Relaxed surfaces of K2Ta3Se6 (P-62m)

Miller indices refer to the conventional cell with roughly a = 6.1 Å, c = 8.3 Å. A slab's termination, or an adsorbate's site, needn't be the most stable one. Unless it was free, the lattice is the bulk crystal's, which may come from another functional.

A (0001) slab with Se6Ta3 beyond the crystal's formula (6 K, 24 Se and 12 Ta atoms), relaxed in r2SCAN:
42
Lattice="6.1171 0 0 0 10.5951 0 0 0 32.0375" pbc="T T F"
K 3.099 8.828 7.995
Se 1.027 1.765 10.247
Se 1.034 5.295 10.248
Se 0.978 8.833 10.248
Se 4.086 0.034 10.287
Se 4.074 3.536 10.279
Se 4.079 7.025 10.288
Ta 5.137 1.794 11.891
Ta 2.008 3.523 11.883
Ta 5.151 5.277 11.892
Ta 1.999 7.073 11.886
Ta 5.095 8.821 11.894
Ta 2.012 10.593 11.885
Se 4.083 0.008 13.507
Se 1.023 1.748 13.542
Se 4.065 3.546 13.52
Se 1.051 5.299 13.542
Se 4.059 7.041 13.508
Se 1.001 8.845 13.531
K 3.081 1.766 16.019
K 6.11 3.531 16.019
K 6.092 7.062 16.019
K 3.064 8.83 16.019
Se 4.083 0.008 18.531
Se 1.023 1.748 18.496
Se 4.065 3.546 18.518
Se 1.051 5.299 18.495
Se 4.059 7.041 18.529
Se 1.001 8.845 18.507
Ta 5.137 1.794 20.147
Ta 5.151 5.277 20.146
Ta 5.095 8.821 20.143
Ta 2.008 3.523 20.155
Ta 1.999 7.073 20.151
Ta 2.012 10.593 20.153
Se 4.079 7.025 21.75
Se 4.086 0.034 21.751
Se 1.027 1.765 21.791
Se 4.074 3.536 21.758
Se 1.034 5.295 21.79
Se 0.978 8.833 21.789
K 3.099 8.828 24.043

A (0001) slab with Se6Ta3 beyond the crystal's formula (2 K, 12 Se and 6 Ta atoms), relaxed in r2SCAN:
20
Lattice="6.1171 0 0 -3.0586 5.2976 0 0 0 27.06" pbc="T T F"
Se 4.082 0 7.766
Se 1.017 1.762 7.766
Se -2.041 3.535 7.766
Ta 2.048 0 9.378
Ta -1.024 1.774 9.378
Ta 2.034 3.524 9.378
Se 4.095 0 11.028
Se 1.011 1.751 11.028
Se -2.047 3.546 11.028
K 3.059 1.766 13.53
K 0 3.532 13.53
Se 4.095 0 16.032
Se 1.011 1.751 16.032
Se -2.047 3.546 16.032
Ta 2.048 0 17.682
Ta -1.024 1.774 17.682
Ta 2.034 3.524 17.682
Se 4.082 0 19.294
Se 1.017 1.762 19.294
Se -2.041 3.535 19.294

A (0001) slab (4 K, 12 Se and 6 Ta atoms), relaxed in r2SCAN:
22
Lattice="6.1171 0 0 -3.0586 5.2976 0 0 0 32.0375" pbc="T T F"
K 0 3.532 8.021
Se 4.103 0.036 10.26
Se 1.038 1.726 10.26
Se 4.034 3.536 10.26
Ta -1.011 1.797 11.889
Ta 2.008 3.523 11.889
Ta -0.997 5.275 11.889
Se 4.103 0.011 13.523
Se 1.017 1.739 13.523
Se 4.056 3.548 13.523
K 3.059 1.766 16.019
K 0 3.532 16.019
Se 4.103 0.011 18.514
Se 1.017 1.739 18.514
Se 4.056 3.548 18.514
Ta -1.011 1.797 20.149
Ta 2.008 3.523 20.149
Ta -0.997 5.275 20.149
Se 4.103 0.036 21.778
Se 1.038 1.726 21.778
Se 4.034 3.536 21.778
K 0 3.532 24.017
